Relaxed structures from a DFT study of cyclo[CH(O)CH2CH2CHCHCH2CH2CH] adsorbed on Ir(111)

They can include metastable forms and reference structures, such as a clean host or a free molecule. Learned potentials proposed many of the starting structures, and made any amorphous part.

A slab (C8H12Ir96O), relaxed in rev-vdW-DF2 with the first 64 atoms held:
117
Lattice="10.9144 0 0 -5.4572 9.4522 0 0 0 30" pbc="T T F"
Ir 1.364 0.788 6
Ir 4.093 0.788 6
Ir 6.822 0.788 6
Ir 9.55 0.788 6
Ir 0 3.151 6
Ir 2.729 3.151 6
Ir 5.457 3.151 6
Ir 8.186 3.151 6
Ir -1.364 5.514 6
Ir 1.364 5.514 6
Ir 4.093 5.514 6
Ir 6.822 5.514 6
Ir -2.729 7.877 6
Ir 0 7.877 6
Ir 2.729 7.877 6
Ir 5.457 7.877 6
Ir 0 0 8.228
Ir 2.729 0 8.228
Ir 5.457 0 8.228
Ir 8.186 0 8.228
Ir -1.364 2.363 8.228
Ir 1.364 2.363 8.228
Ir 4.093 2.363 8.228
Ir 6.822 2.363 8.228
Ir -2.729 4.726 8.228
Ir 0 4.726 8.228
Ir 2.729 4.726 8.228
Ir 5.457 4.726 8.228
Ir -4.093 7.089 8.228
Ir -1.364 7.089 8.228
Ir 1.364 7.089 8.228
Ir 4.093 7.089 8.228
Ir 0 1.575 10.456
Ir 2.729 1.575 10.456
Ir 5.457 1.575 10.456
Ir 8.186 1.575 10.456
Ir -1.364 3.938 10.456
Ir 1.364 3.938 10.456
Ir 4.093 3.938 10.456
Ir 6.822 3.938 10.456
Ir -2.729 6.301 10.456
Ir 0 6.301 10.456
Ir 2.729 6.301 10.456
Ir 5.457 6.301 10.456
Ir -4.093 8.665 10.456
Ir -1.364 8.665 10.456
Ir 1.364 8.665 10.456
Ir 4.093 8.665 10.456
Ir 1.364 0.788 12.684
Ir 4.093 0.788 12.684
Ir 6.822 0.788 12.684
Ir 9.55 0.788 12.684
Ir 0 3.151 12.684
Ir 2.729 3.151 12.684
Ir 5.457 3.151 12.684
Ir 8.186 3.151 12.684
Ir -1.364 5.514 12.684
Ir 1.364 5.514 12.684
Ir 4.093 5.514 12.684
Ir 6.822 5.514 12.684
Ir -2.729 7.877 12.684
Ir 0 7.877 12.684
Ir 2.729 7.877 12.684
Ir 5.457 7.877 12.684
Ir 0.008 0.013 14.912
Ir 8.199 0.003 14.886
Ir -1.342 2.365 14.909
Ir 1.361 2.364 14.913
Ir 4.092 2.365 14.89
Ir 6.833 2.367 14.895
Ir -2.713 4.731 14.927
Ir 0.003 4.699 14.915
Ir 2.712 4.708 14.916
Ir 5.467 4.719 14.913
Ir -4.08 7.082 14.925
Ir -1.383 7.069 14.933
Ir 1.355 7.07 14.894
Ir 4.098 7.084 14.893
Ir 0.005 9.446 14.887
Ir -2.734 9.451 14.89
Ir 8.184 1.517 17.054
Ir 2.772 1.555 17.059
Ir 5.461 1.567 17.077
Ir -1.409 3.908 17.136
Ir 4.085 3.928 17.08
Ir 6.782 3.948 17.086
Ir 0.041 6.311 17.061
Ir 2.745 6.307 17.079
Ir 5.435 6.303 17.072
Ir 4.095 8.649 17.078
Ir -4.089 8.681 17.074
Ir -1.346 8.693 17.067
Ir 1.374 8.654 17.068
Ir 0.011 1.581 17.21
Ir 1.342 3.936 17.194
Ir -2.712 6.338 17.174
H 7.512 4.003 18.94
H -0.166 6.151 19.024
C 8.67 3.882 19.06
H 8.178 1.808 19.209
O -2.629 6.261 19.172
C 0.351 2.123 19.282
C 1.074 3.457 19.281
H 1.082 1.333 19.527
H 2.137 3.257 19.504
C 8.732 2.57 19.832
C -1.936 5.19 19.794
C -0.456 5.58 19.961
C -0.838 1.95 20.212
C 0.655 4.574 20.253
H 9.906 0.871 20.356
H 1.557 5.19 20.41
H 8.102 2.659 20.74
H -0.419 6.376 20.724
H -2.373 5.107 20.817
H -0.536 2.338 21.204
H 0.452 4.104 21.235

A slab (C8H12Ir96O), relaxed in rev-vdW-DF2 with the first 64 atoms held:
117
Lattice="10.9144 0 0 -5.4572 9.4522 0 0 0 30" pbc="T T F"
Ir 1.364 0.788 6
Ir 4.093 0.788 6
Ir 6.822 0.788 6
Ir 9.55 0.788 6
Ir 0 3.151 6
Ir 2.729 3.151 6
Ir 5.457 3.151 6
Ir 8.186 3.151 6
Ir -1.364 5.514 6
Ir 1.364 5.514 6
Ir 4.093 5.514 6
Ir 6.822 5.514 6
Ir -2.729 7.877 6
Ir 0 7.877 6
Ir 2.729 7.877 6
Ir 5.457 7.877 6
Ir 0 0 8.228
Ir 2.729 0 8.228
Ir 5.457 0 8.228
Ir 8.186 0 8.228
Ir -1.364 2.363 8.228
Ir 1.364 2.363 8.228
Ir 4.093 2.363 8.228
Ir 6.822 2.363 8.228
Ir -2.729 4.726 8.228
Ir 0 4.726 8.228
Ir 2.729 4.726 8.228
Ir 5.457 4.726 8.228
Ir -4.093 7.089 8.228
Ir -1.364 7.089 8.228
Ir 1.364 7.089 8.228
Ir 4.093 7.089 8.228
Ir 0 1.575 10.456
Ir 2.729 1.575 10.456
Ir 5.457 1.575 10.456
Ir 8.186 1.575 10.456
Ir -1.364 3.938 10.456
Ir 1.364 3.938 10.456
Ir 4.093 3.938 10.456
Ir 6.822 3.938 10.456
Ir -2.729 6.301 10.456
Ir 0 6.301 10.456
Ir 2.729 6.301 10.456
Ir 5.457 6.301 10.456
Ir -4.093 8.665 10.456
Ir -1.364 8.665 10.456
Ir 1.364 8.665 10.456
Ir 4.093 8.665 10.456
Ir 1.364 0.788 12.684
Ir 4.093 0.788 12.684
Ir 6.822 0.788 12.684
Ir 9.55 0.788 12.684
Ir 0 3.151 12.684
Ir 2.729 3.151 12.684
Ir 5.457 3.151 12.684
Ir 8.186 3.151 12.684
Ir -1.364 5.514 12.684
Ir 1.364 5.514 12.684
Ir 4.093 5.514 12.684
Ir 6.822 5.514 12.684
Ir -2.729 7.877 12.684
Ir 0 7.877 12.684
Ir 2.729 7.877 12.684
Ir 5.457 7.877 12.684
Ir -0.004 0.008 14.886
Ir 2.737 0.004 14.885
Ir 5.468 0.009 14.896
Ir 8.185 0.016 14.907
Ir 9.532 2.347 14.922
Ir 1.368 2.363 14.893
Ir 4.119 2.361 14.935
Ir -0.002 4.713 14.899
Ir 2.758 4.705 14.933
Ir 5.461 4.721 14.88
Ir 8.165 4.694 14.929
Ir -4.085 7.088 14.887
Ir -1.357 7.082 14.882
Ir 1.368 7.089 14.894
Ir 4.091 7.098 14.89
Ir 6.839 2.344 14.976
Ir 5.466 6.365 17.043
Ir 0.027 1.565 17.07
Ir 2.703 1.558 17.069
Ir 1.37 3.93 17.082
Ir -1.345 3.951 17.065
Ir 4.107 3.969 17.135
Ir 6.81 3.973 17.122
Ir -2.715 6.31 17.072
Ir 0.004 6.29 17.081
Ir 2.732 6.304 17.073
Ir -1.368 8.639 17.061
Ir 1.367 8.626 17.055
Ir -4.075 8.668 17.079
Ir 4.116 8.659 17.061
Ir 5.451 1.515 17.164
Ir 8.194 1.58 17.406
O 5.457 4.079 18.797
H 4.012 1.584 19.276
C 5.12 1.666 19.259
H 9.078 0.043 19.425
C 8.22 0.736 19.441
H 1.52 8.499 19.366
C 8.629 2.098 19.513
H -1.192 2.207 19.505
H 8.158 4.18 19.606
C 5.406 3.071 19.819
H -0.524 9.11 19.944
C 1.578 9.427 19.992
C 5.604 0.515 20.133
C 8.016 3.279 20.229
H 4.513 3.349 20.416
C 6.592 3.248 20.771
H 1.903 9.035 20.977
H 8.674 3.449 21.105
H 5.423 0.794 21.189
H 6.436 4.213 21.281
H 6.505 2.478 21.555

A slab (C8H12Ir96O), relaxed in rev-vdW-DF2 with the first 64 atoms held:
117
Lattice="10.9144 0 0 -5.4572 9.4522 0 0 0 30" pbc="T T F"
Ir 1.364 0.788 6
Ir 4.093 0.788 6
Ir 6.822 0.788 6
Ir 9.55 0.788 6
Ir 0 3.151 6
Ir 2.729 3.151 6
Ir 5.457 3.151 6
Ir 8.186 3.151 6
Ir -1.364 5.514 6
Ir 1.364 5.514 6
Ir 4.093 5.514 6
Ir 6.822 5.514 6
Ir -2.729 7.877 6
Ir 0 7.877 6
Ir 2.729 7.877 6
Ir 5.457 7.877 6
Ir 0 0 8.228
Ir 2.729 0 8.228
Ir 5.457 0 8.228
Ir 8.186 0 8.228
Ir -1.364 2.363 8.228
Ir 1.364 2.363 8.228
Ir 4.093 2.363 8.228
Ir 6.822 2.363 8.228
Ir -2.729 4.726 8.228
Ir 0 4.726 8.228
Ir 2.729 4.726 8.228
Ir 5.457 4.726 8.228
Ir -4.093 7.089 8.228
Ir -1.364 7.089 8.228
Ir 1.364 7.089 8.228
Ir 4.093 7.089 8.228
Ir 0 1.575 10.456
Ir 2.729 1.575 10.456
Ir 5.457 1.575 10.456
Ir 8.186 1.575 10.456
Ir -1.364 3.938 10.456
Ir 1.364 3.938 10.456
Ir 4.093 3.938 10.456
Ir 6.822 3.938 10.456
Ir -2.729 6.301 10.456
Ir 0 6.301 10.456
Ir 2.729 6.301 10.456
Ir 5.457 6.301 10.456
Ir -4.093 8.665 10.456
Ir -1.364 8.665 10.456
Ir 1.364 8.665 10.456
Ir 4.093 8.665 10.456
Ir 1.364 0.788 12.684
Ir 4.093 0.788 12.684
Ir 6.822 0.788 12.684
Ir 9.55 0.788 12.684
Ir 0 3.151 12.684
Ir 2.729 3.151 12.684
Ir 5.457 3.151 12.684
Ir 8.186 3.151 12.684
Ir -1.364 5.514 12.684
Ir 1.364 5.514 12.684
Ir 4.093 5.514 12.684
Ir 6.822 5.514 12.684
Ir -2.729 7.877 12.684
Ir 0 7.877 12.684
Ir 2.729 7.877 12.684
Ir 5.457 7.877 12.684
Ir 5.457 0.002 14.889
Ir -1.364 2.362 14.887
Ir 1.383 2.363 14.886
Ir 4.101 2.39 14.923
Ir 6.82 2.378 14.893
Ir -2.728 4.748 14.93
Ir 0.009 4.726 14.893
Ir 2.75 4.723 14.905
Ir -1.379 7.078 14.916
Ir 1.376 7.084 14.902
Ir 4.112 7.075 14.907
Ir 6.826 7.068 14.947
Ir -5.451 9.444 14.882
Ir -2.724 9.448 14.891
Ir 2.732 9.447 14.883
Ir 5.44 4.726 14.954
Ir 5.481 1.538 17.07
Ir 0.015 1.567 17.073
Ir 2.73 1.565 17.064
Ir 8.206 1.554 17.069
Ir -1.316 3.9 17.064
Ir 1.362 3.919 17.059
Ir 6.846 3.888 17.064
Ir 0.022 6.296 17.069
Ir 2.72 6.319 17.066
Ir -4.079 8.708 17.073
Ir -1.35 8.671 17.068
Ir 1.369 8.664 17.073
Ir 4.097 8.683 17.058
Ir -2.714 6.285 17.168
Ir 5.45 6.324 17.184
Ir 4.127 3.916 17.41
H 7.214 3.848 18.936
O -2.772 6.224 19.157
H 2.646 6.375 19.154
C 5.742 6.609 19.27
H 6.115 7.656 19.292
H 2.331 3.907 19.414
C 3.338 4.355 19.395
C 4.396 3.412 19.548
H 4.038 2.377 19.607
C 6.95 5.842 19.819
C 6.889 4.316 19.923
C 3.277 5.776 19.884
C 4.524 6.593 20.209
H 4.17 7.634 20.312
C 5.646 3.583 20.41
H 7.748 4.008 20.545
H 5.981 2.561 20.652
H 2.618 5.783 20.776
H 7.084 6.208 20.866
H 4.877 6.303 21.218
H 5.323 4.026 21.372

A slab (C8H12Ir96O), relaxed in rev-vdW-DF2 with the first 64 atoms held:
117
Lattice="10.9144 0 0 -5.4572 9.4522 0 0 0 30" pbc="T T F"
Ir 1.364 0.788 6
Ir 4.093 0.788 6
Ir 6.822 0.788 6
Ir 9.55 0.788 6
Ir 0 3.151 6
Ir 2.729 3.151 6
Ir 5.457 3.151 6
Ir 8.186 3.151 6
Ir -1.364 5.514 6
Ir 1.364 5.514 6
Ir 4.093 5.514 6
Ir 6.822 5.514 6
Ir -2.729 7.877 6
Ir 0 7.877 6
Ir 2.729 7.877 6
Ir 5.457 7.877 6
Ir 0 0 8.228
Ir 2.729 0 8.228
Ir 5.457 0 8.228
Ir 8.186 0 8.228
Ir -1.364 2.363 8.228
Ir 1.364 2.363 8.228
Ir 4.093 2.363 8.228
Ir 6.822 2.363 8.228
Ir -2.729 4.726 8.228
Ir 0 4.726 8.228
Ir 2.729 4.726 8.228
Ir 5.457 4.726 8.228
Ir -4.093 7.089 8.228
Ir -1.364 7.089 8.228
Ir 1.364 7.089 8.228
Ir 4.093 7.089 8.228
Ir 0 1.575 10.456
Ir 2.729 1.575 10.456
Ir 5.457 1.575 10.456
Ir 8.186 1.575 10.456
Ir -1.364 3.938 10.456
Ir 1.364 3.938 10.456
Ir 4.093 3.938 10.456
Ir 6.822 3.938 10.456
Ir -2.729 6.301 10.456
Ir 0 6.301 10.456
Ir 2.729 6.301 10.456
Ir 5.457 6.301 10.456
Ir -4.093 8.665 10.456
Ir -1.364 8.665 10.456
Ir 1.364 8.665 10.456
Ir 4.093 8.665 10.456
Ir 1.364 0.788 12.684
Ir 4.093 0.788 12.684
Ir 6.822 0.788 12.684
Ir 9.55 0.788 12.684
Ir 0 3.151 12.684
Ir 2.729 3.151 12.684
Ir 5.457 3.151 12.684
Ir 8.186 3.151 12.684
Ir -1.364 5.514 12.684
Ir 1.364 5.514 12.684
Ir 4.093 5.514 12.684
Ir 6.822 5.514 12.684
Ir -2.729 7.877 12.684
Ir 0 7.877 12.684
Ir 2.729 7.877 12.684
Ir 5.457 7.877 12.684
Ir 2.711 0.002 14.938
Ir 5.458 0.016 14.882
Ir -1.363 2.359 14.89
Ir 1.375 2.358 14.89
Ir 4.096 2.37 14.9
Ir 6.82 2.381 14.902
Ir 0.005 4.72 14.898
Ir 2.753 4.725 14.896
Ir 5.464 4.726 14.93
Ir 8.173 4.721 14.891
Ir -1.372 7.086 14.885
Ir 1.375 7.088 14.885
Ir 4.115 7.089 14.942
Ir 6.818 7.074 14.892
Ir 2.744 9.447 14.921
Ir 5.441 9.432 14.933
Ir -2.658 6.282 17.039
Ir 5.494 1.546 17.059
Ir 0.007 1.603 17.072
Ir 2.736 1.582 17.114
Ir 8.194 1.594 17.077
Ir -1.352 3.928 17.077
Ir 1.327 3.948 17.07
Ir 0.008 6.308 17.072
Ir 2.667 6.314 17.055
Ir -4.053 8.654 17.103
Ir -1.327 8.663 17.07
Ir 1.344 8.664 17.066
Ir 6.869 3.922 17.208
Ir 4.099 3.976 17.199
Ir 4.076 8.671 17.168
Ir 5.469 6.317 17.316
H 3.424 2.759 18.312
C 4.88 4.964 18.829
H -4.155 8.385 18.878
C 6.185 7.324 19.049
C 6.157 4.291 19.208
H -2.696 6.612 19.181
O 4.065 8.565 19.16
H 2.959 5.773 19.358
H 5.982 3.286 19.633
C -3.631 6.558 19.804
C 3.907 5.493 19.871
C 5.021 7.839 19.896
C 7.043 5.085 20.163
H 8.022 4.587 20.257
H 3.636 4.664 20.553
H 5.439 8.551 20.646
C 4.367 6.701 20.701
H -3.355 7.121 20.718
H 6.575 5.019 21.164
H 3.493 7.129 21.217
H 5.075 6.392 21.485

A slab (C8H12Ir96O), relaxed in rev-vdW-DF2 with the first 64 atoms held:
117
Lattice="10.9144 0 0 -5.4572 9.4522 0 0 0 30" pbc="T T F"
Ir 1.364 0.788 6
Ir 4.093 0.788 6
Ir 6.822 0.788 6
Ir 9.55 0.788 6
Ir 0 3.151 6
Ir 2.729 3.151 6
Ir 5.457 3.151 6
Ir 8.186 3.151 6
Ir -1.364 5.514 6
Ir 1.364 5.514 6
Ir 4.093 5.514 6
Ir 6.822 5.514 6
Ir -2.729 7.877 6
Ir 0 7.877 6
Ir 2.729 7.877 6
Ir 5.457 7.877 6
Ir 0 0 8.228
Ir 2.729 0 8.228
Ir 5.457 0 8.228
Ir 8.186 0 8.228
Ir -1.364 2.363 8.228
Ir 1.364 2.363 8.228
Ir 4.093 2.363 8.228
Ir 6.822 2.363 8.228
Ir -2.729 4.726 8.228
Ir 0 4.726 8.228
Ir 2.729 4.726 8.228
Ir 5.457 4.726 8.228
Ir -4.093 7.089 8.228
Ir -1.364 7.089 8.228
Ir 1.364 7.089 8.228
Ir 4.093 7.089 8.228
Ir 0 1.575 10.456
Ir 2.729 1.575 10.456
Ir 5.457 1.575 10.456
Ir 8.186 1.575 10.456
Ir -1.364 3.938 10.456
Ir 1.364 3.938 10.456
Ir 4.093 3.938 10.456
Ir 6.822 3.938 10.456
Ir -2.729 6.301 10.456
Ir 0 6.301 10.456
Ir 2.729 6.301 10.456
Ir 5.457 6.301 10.456
Ir -4.093 8.665 10.456
Ir -1.364 8.665 10.456
Ir 1.364 8.665 10.456
Ir 4.093 8.665 10.456
Ir 1.364 0.788 12.684
Ir 4.093 0.788 12.684
Ir 6.822 0.788 12.684
Ir 9.55 0.788 12.684
Ir 0 3.151 12.684
Ir 2.729 3.151 12.684
Ir 5.457 3.151 12.684
Ir 8.186 3.151 12.684
Ir -1.364 5.514 12.684
Ir 1.364 5.514 12.684
Ir 4.093 5.514 12.684
Ir 6.822 5.514 12.684
Ir -2.729 7.877 12.684
Ir 0 7.877 12.684
Ir 2.729 7.877 12.684
Ir 5.457 7.877 12.684
Ir 2.744 0.001 14.891
Ir 5.472 0.018 14.905
Ir 8.197 0.016 14.919
Ir -1.361 2.366 14.894
Ir 1.382 2.361 14.892
Ir 4.116 2.371 14.923
Ir 0.007 4.723 14.891
Ir 2.755 4.709 14.916
Ir 5.46 4.711 14.905
Ir 8.173 4.708 14.913
Ir -1.356 7.086 14.891
Ir 1.385 7.086 14.885
Ir 4.125 7.066 14.928
Ir 6.83 7.072 14.899
Ir -5.445 9.447 14.892
Ir 6.816 2.401 14.95
Ir -2.658 6.315 17.048
Ir 2.724 1.549 17.07
Ir 5.442 1.518 17.148
Ir 0.03 1.562 17.079
Ir 8.237 1.557 17.081
Ir -1.319 3.939 17.072
Ir 1.355 3.925 17.07
Ir 0.026 6.295 17.073
Ir 2.723 6.308 17.067
Ir 5.474 6.281 17.102
Ir -1.355 8.638 17.074
Ir 1.386 8.624 17.064
Ir 4.128 8.639 17.078
Ir -4.071 8.669 17.078
Ir 4.067 3.917 17.176
Ir 6.832 3.859 17.39
O 6.238 5.387 18.797
H 8.002 1.997 19.016
C 5.92 1.59 19.217
C 7.029 2.606 19.164
C 4.115 4.149 19.315
H 6.365 0.596 19.403
H 3.235 4.804 19.436
H 2.847 2.466 19.589
C 5.321 4.97 19.838
C 3.757 2.87 20.073
H 4.233 0.779 20.209
C 4.783 1.735 20.215
H 8.222 4.082 20.154
H 4.919 5.923 20.228
C 7.346 3.459 20.392
C 6.209 4.355 20.924
H 3.425 3.155 21.093
H 5.257 1.789 21.215
H 7.658 2.775 21.204
H 6.678 5.182 21.48
H 5.575 3.82 21.645
